Relaxed surfaces of IPb2AgO6 (Pa-3)

Miller indices refer to the conventional cell with roughly a = 8.4 Å. A slab's termination, or an adsorbate's site, needn't be the most stable one. Unless it was free, the lattice is the bulk crystal's, which may come from another functional.

A (100) slab (8 Ag, 8 I, 48 O and 16 Pb atoms), relaxed in r2SCAN with the first 40 atoms held:
80
Lattice="8.4572 0 0 0 8.4572 0 0 0 31.0181" pbc="T T F"
Pb 2.272 1.956 11.439
Pb 1.956 6.185 11.439
O 8.128 0.306 11.554
O 4.558 4.535 11.554
O 1.841 0.329 13.088
O 3.922 2.388 13.066
O 2.388 4.558 13.088
O 0.306 6.616 13.066
I 0 0 13.395
Ag 4.229 0 13.395
Ag 0 4.229 13.395
I 4.229 4.229 13.395
O 8.151 1.841 13.724
O 6.07 3.9 13.701
O 4.535 6.07 13.724
O 6.616 8.128 13.701
O 3.9 3.922 15.236
O 0.329 8.151 15.236
Pb 6.501 2.272 15.351
Pb 6.185 6.501 15.351
Pb 2.272 2.272 15.667
Pb 1.956 6.501 15.667
O 8.128 3.922 15.782
O 4.558 8.151 15.782
O 3.922 1.841 17.294
O 1.841 3.9 17.317
O 0.306 6.07 17.294
O 2.388 8.128 17.317
Ag 0 0 17.623
I 4.229 0 17.623
I 0 4.229 17.623
Ag 4.229 4.229 17.623
O 6.07 0.329 17.93
O 6.616 4.558 17.93
O 8.151 2.388 17.952
O 4.535 6.616 17.952
O 3.9 0.306 19.464
O 0.329 4.535 19.464
Pb 6.501 1.956 19.58
Pb 6.185 6.185 19.58
O 0.672 3.812 7.427
O 3.557 8.041 7.427
Pb 1.285 1.492 7.842
Pb 2.943 5.72 7.842
O 3.631 1.983 8.586
Ag 5.279 3.305 8.605
O 0.597 6.212 8.586
Ag 7.407 7.534 8.605
O 5.884 0.514 8.841
O 6.802 4.743 8.841
I 4.028 0.171 9.119
I 0.201 4.399 9.119
O 2.195 0.145 9.624
O 8.43 2.547 9.561
O 2.033 4.373 9.624
O 4.256 6.776 9.561
O 4.366 0.669 10.928
O 8.32 4.898 10.928
Pb 6.574 1.929 11.126
Pb 6.112 6.158 11.126
Pb 2.346 1.929 19.892
Pb 1.883 6.158 19.892
O 0.137 0.669 20.09
O 4.091 4.898 20.09
O 6.424 0.145 21.394
O 6.262 4.373 21.394
O 4.201 2.547 21.457
O 0.028 6.776 21.457
I 8.257 0.171 21.899
I 4.429 4.399 21.899
O 1.655 0.514 22.178
O 2.573 4.743 22.178
O 7.86 1.983 22.432
Ag 1.05 3.305 22.413
O 4.826 6.212 22.432
Ag 3.178 7.534 22.413
Pb 5.514 1.492 23.176
Pb 7.172 5.72 23.176
O 4.901 3.812 23.591
O 7.785 8.041 23.591

A (111) slab (12 Ag, 12 I, 72 O and 24 Pb atoms), relaxed in r2SCAN with the first 44 atoms held:
120
Lattice="11.9603 0 0 5.9802 10.3579 0 0 0 29.0683" pbc="T T F"
Ag 0 0 12.093
Ag 5.98 0 12.093
Ag 2.99 5.179 12.093
Ag 8.97 5.179 12.093
O 10.875 4.061 13.104
O 14.966 7.388 13.104
O 10.039 9.267 13.104
Pb 8.747 1.597 13.222
Pb 2.99 1.985 13.222
Pb 6.204 6.776 13.222
O 6.429 1.959 13.458
O 4.462 3.811 13.458
O 13.495 3.82 13.484
O 7.049 4.589 13.458
O 8.521 7.119 13.484
O 13.865 9.777 13.484
Pb 11.96 6.905 13.587
O 11.944 1.69 13.838
O 7.452 9.527 13.838
O 16.485 9.499 13.838
I 5.98 3.453 14.534
I 11.96 3.453 14.534
I 8.97 8.632 14.534
I 14.95 8.632 14.534
O 11.976 5.215 15.23
O 10.489 7.736 15.23
O 13.416 7.764 15.23
Pb 0 0 15.481
O 4.911 2.317 15.61
O 7.499 3.095 15.61
O 10.426 3.086 15.584
O 5.531 4.947 15.61
O 16.036 7.486 15.584
O 9.42 10.144 15.584
Pb 5.756 0.129 15.846
Pb 8.97 4.921 15.846
Pb 3.214 5.308 15.846
O 13.046 2.845 15.964
O 7.901 7.996 15.964
O 14.934 9.875 15.964
Ag 2.99 1.726 16.976
Ag 8.97 1.726 16.976
Ag 5.98 6.905 16.976
Ag 11.96 6.905 16.976
Ag 11.36 3.649 7.94
Ag 15.08 8.014 7.94
Ag 9.44 9.053 7.94
O 2.741 0.661 8.05
O 10.017 2.043 8.05
O 12.487 5.451 8.001
O 10.437 7.177 8.001
O 5.182 7.654 8.05
O 12.957 8.088 8.001
Pb 14.817 4.986 8.536
Pb 8.87 5.391 8.536
Pb 12.194 10.339 8.536
Pb 0 0 8.761
O 7.405 2.413 8.807
O 4.368 2.738 8.807
O 13.67 2.972 8.84
O 6.168 5.206 8.807
O 7.699 7.391 8.84
O 14.512 10.353 8.84
I 11.96 6.905 9.115
I 8.961 1.693 9.563
I 2.966 1.751 9.563
I 6.014 6.914 9.563
O 10.83 5.789 10.17
O 13.492 6.485 10.17
O 11.559 8.442 10.17
O 4.246 0.553 10.373
O 1.58 0.721 10.412
O 10.546 1.007 10.412
O 9.359 3.401 10.373
Pb 5.98 3.453 10.4
O 4.336 6.404 10.373
O 5.815 8.629 10.412
Pb 11.693 3.505 11.025
Pb 15.039 8.374 11.025
Pb 9.149 8.837 11.025
O 7.913 1.211 11.077
O 3.072 2.9 11.077
O 6.955 6.248 11.077
O 5.177 1.102 17.938
O 8.417 3.932 17.938
O 4.346 5.324 17.938
O 13.733 5.578 17.928
O 9.924 6.034 17.928
O 12.224 9.104 17.928
Pb 5.98 3.453 17.965
Pb 12.413 3.247 18.423
Pb 8.566 8.343 18.423
Pb 14.903 9.126 18.423
O 1.41 0.757 18.475
O 10.6 0.843 18.475
O 5.931 8.758 18.475
O 7.647 0.854 18.928
O 2.897 3.309 18.928
O 7.397 6.195 18.928
I 5.965 0.02 19.341
I 3.015 5.182 19.341
I 8.961 5.156 19.341
I 0 0 19.549
O 10.424 4.007 19.704
O 15.239 7.024 19.704
O 10.218 9.685 19.704
Pb 11.96 6.905 20.049
Pb 2.951 1.113 20.549
O 11.977 1.583 20.55
Pb 9.521 1.999 20.549
O 13.516 5.045 20.468
O 9.571 6.488 20.468
Pb 5.469 7.245 20.549
O 12.794 9.183 20.468
O 7.343 9.552 20.55
O 16.561 9.581 20.55
O 5.537 1.317 20.612
O 8.051 4.136 20.612
O 4.353 4.904 20.612
Ag 5.98 3.453 20.833

A (110) slab (8 Ag, 8 I, 48 O and 16 Pb atoms), relaxed in r2SCAN with the first 32 atoms held:
80
Lattice="8.4572 0 0 0 11.9603 0 0 0 26.4592" pbc="T T F"
O 2.388 8.954 11.285
Pb 6.185 5.98 11.511
Pb 6.501 0.224 11.735
O 6.07 2.541 11.719
Ag 0 2.99 11.735
I 4.229 2.99 11.735
Pb 1.956 5.756 11.735
Ag 0 8.97 11.735
I 4.229 8.97 11.735
O 2.388 3.439 11.75
Pb 2.272 0 11.958
O 6.07 8.986 12.184
O 3.9 1.472 12.82
O 3.922 10.505 12.804
O 8.128 1.085 13.206
O 0.306 4.911 13.19
O 4.535 4.059 13.269
O 3.9 7.885 13.253
O 8.128 7.499 13.639
O 8.151 10.426 13.655
O 1.841 11.944 14.275
Pb 6.501 8.97 14.501
I 0 0 14.725
Ag 4.229 0 14.725
Pb 6.185 3.214 14.725
O 6.616 5.531 14.709
I 0 5.98 14.725
Ag 4.229 5.98 14.725
O 1.841 6.429 14.741
Pb 2.272 8.747 14.725
Pb 1.956 2.99 14.948
O 6.616 0.016 15.174
O 7.981 7.23 7.216
O 8.243 1.3 7.296
O 0.053 4.55 7.803
O 8.293 10.495 7.977
Pb 6.836 2.892 8.342
Pb 6.621 8.792 8.352
O 1.804 6.606 8.469
Pb 2.046 2.614 8.564
O 1.823 0.283 8.68
I 8.395 6.172 8.671
I 8.393 0.186 8.804
Pb 1.911 8.995 8.936
O 6.556 0.478 9.115
O 6.571 6.105 9.128
Ag 3.486 5.559 9.204
O 0.138 2.063 9.683
O 8.374 7.987 9.653
Ag 4.213 11.912 9.692
O 3.849 2.031 10.112
O 4.604 9.887 10.126
O 0.259 5.304 10.326
O 0.029 11.36 10.503
O 4.659 4.473 10.609
O 4.485 7.378 10.736
O 0.257 1.592 15.723
O 0.43 4.497 15.85
O 4.258 9.57 15.957
O 4.488 3.666 16.133
O 8.077 6.939 16.348
O 0.375 11.043 16.333
O 4.145 0.983 16.806
O 4.367 6.907 16.776
Ag 8.441 9.018 16.767
O 2.342 2.865 17.331
Ag 7.715 3.411 17.255
O 2.327 8.492 17.344
Pb 6.139 11.935 17.523
I 4.165 8.784 17.655
I 4.167 2.798 17.789
O 6.051 8.687 17.779
Pb 6.275 6.356 17.895
O 6.032 2.365 17.99
Pb 2.393 0.178 18.108
Pb 2.607 6.078 18.117
O 4.065 10.435 18.482
O 4.282 4.42 18.656
O 3.752 1.74 19.244
O 4.015 7.67 19.163

A (221) slab (16 Ag, 16 I, 96 O and 32 Pb atoms), relaxed in r2SCAN with the first 69 atoms held:
160
Lattice="11.9603 0 0 5.9802 17.9405 0 0 0 27.377" pbc="T T F"
O 4.895 4.183 11.446
O 4.911 13.153 11.513
Ag 0 0 11.578
Ag 5.98 0 11.578
O 13.03 4.787 11.643
I 2.99 8.97 11.578
I 8.97 8.97 11.578
O 13.046 13.758 11.71
O 10.442 4.038 11.855
O 7.515 4.054 11.877
Pb 11.96 10.889 12.019
Pb 8.97 2.217 12.125
Pb 2.766 1.844 12.23
O 15.4 10.711 12.177
Pb 5.756 11.113 12.335
O 12.41 2.256 12.359
O 4.509 8.298 12.491
O 7.436 8.325 12.484
O 8.954 10.556 12.615
O 5.964 2.101 12.797
O 16.02 17.166 12.848
O 10.055 8.154 12.9
I 5.98 3.987 12.987
I 11.96 3.987 12.987
Ag 8.97 12.957 12.987
Ag 14.95 12.957 12.987
O 13.881 8.748 13.127
O 7.885 17.76 13.075
O 5.996 5.872 13.178
O 8.986 15.358 13.36
O 10.505 17.589 13.491
O 13.432 17.616 13.484
O 11.511 5.717 13.616
Pb 12.184 14.801 13.64
Pb 9.194 6.129 13.745
O 14.501 15.203 13.798
Pb 2.99 5.756 13.85
Pb 5.98 15.025 13.956
O 1.519 3.935 14.12
O 4.446 3.919 14.098
O 10.891 3.186 14.332
O 4.895 12.156 14.265
Ag 5.98 7.974 14.397
Ag 11.96 7.974 14.397
I 8.97 16.944 14.397
I 14.95 16.944 14.397
O 7.065 3.791 14.529
O 13.03 12.761 14.462
O 7.515 12.028 14.696
O 10.442 12.012 14.674
Pb 5.98 0.922 14.838
Pb 8.97 10.191 14.944
O 9.42 0.744 14.996
Pb 14.727 9.818 15.049
Pb 11.737 1.146 15.155
O 12.41 10.23 15.178
O 7.436 16.298 15.303
O 16.469 16.272 15.31
O 2.974 0.589 15.434
O 5.964 10.075 15.616
O 10.039 7.199 15.667
O 10.055 16.127 15.719
Ag 2.99 2.99 15.807
Ag 8.97 2.99 15.807
I 5.98 11.96 15.807
I 11.96 11.96 15.807
O 13.865 7.793 15.894
O 13.881 16.721 15.946
O 5.996 13.846 15.997
O 1.682 1.751 7.518
O 7.753 2 7.526
Pb 6.488 16.891 7.926
O 14.223 17.322 7.895
O 10.363 1.116 7.974
O 4.412 1.486 8.107
O 8.742 17.288 8.136
Ag 15.338 15.582 8.191
Pb 11.821 17.007 8.311
I 8.702 1.021 8.778
O 7.011 14.735 8.773
I 2.776 1.081 8.872
Pb 11.934 2.577 8.945
Pb 6.097 2.87 8.94
O 16.324 13.896 8.994
O 10.618 14.499 8.968
O 13.388 13.846 9.066
O 6.279 12.171 9.45
Pb 8.576 11.828 9.543
O 0.93 0.525 9.61
O 6.872 0.834 9.629
Pb 14.883 12.177 9.65
O 8.918 2.585 9.814
O 2.496 2.684 9.842
O 4.074 9.133 10.121
O 11.575 12.192 10.133
I 5.97 13.901 10.073
I 11.89 14.029 10.209
O 9.422 0.093 10.264
O 12.32 15.929 10.342
O 3.586 0.389 10.43
O 9.109 7.486 10.448
O 7.836 9.847 10.368
Ag 3.053 4.921 10.539
O 13.409 9.607 10.715
O 10.527 9.608 10.767
O 5.55 15.599 10.768
Pb 8.954 15.678 10.766
Ag 8.519 5.564 10.862
Pb 12.147 7.064 11.13
O 2.465 7.166 11.132
Pb 5.872 7.231 11.069
O 7.573 13.656 11.129
Pb 15.06 15.934 11.094
O 10.572 14.229 11.593
Pb 9.007 14.017 16.028
Pb 6.165 4.878 16.334
O 2.989 5.392 16.26
O 4.598 7.52 16.288
Pb 15.012 13.528 16.329
Pb 11.915 5.274 16.538
O 11.332 13.628 16.493
Ag 12.35 15.476 16.529
O 7.529 7.687 16.552
O 4.415 11.804 16.84
O 8.733 5.231 16.885
O 13.476 11.939 16.903
O 10.6 1.447 17.147
O 10.929 11.094 17.112
O 4.882 2.995 17.2
Ag 17.46 16.809 17.196
I 3.023 6.998 17.265
O 1.261 2.11 17.398
I 9.08 7.034 17.359
O 7.04 11.913 17.352
O 6.399 0.638 17.538
O 7.459 3.083 17.664
Pb 5.592 9.068 17.69
Pb 11.959 9.06 17.712
Pb 2.682 0.249 17.793
Ag 8.419 10.461 17.823
O 9.654 8.789 17.877
O 10.728 6.517 18.104
O 3.145 8.63 18.115
O 11.15 3.76 18.204
O 13.406 6.471 18.158
Pb 8.648 0.25 18.444
I 11.708 1.947 18.638
I 6.015 2.14 18.564
O 4.084 6.102 18.589
O 0.28 0.133 18.831
Ag 6.156 6.355 18.988
O 8.226 6.741 19.014
Pb 3.469 3.809 19.052
O 4.376 1.452 19.193
Pb 8.953 4.069 19.195
O 10.115 1.787 19.616
O 5.689 3.727 19.568
Ag 12.743 4.884 19.626
O 7.245 1.547 19.81
O 12.717 2.612 20.018
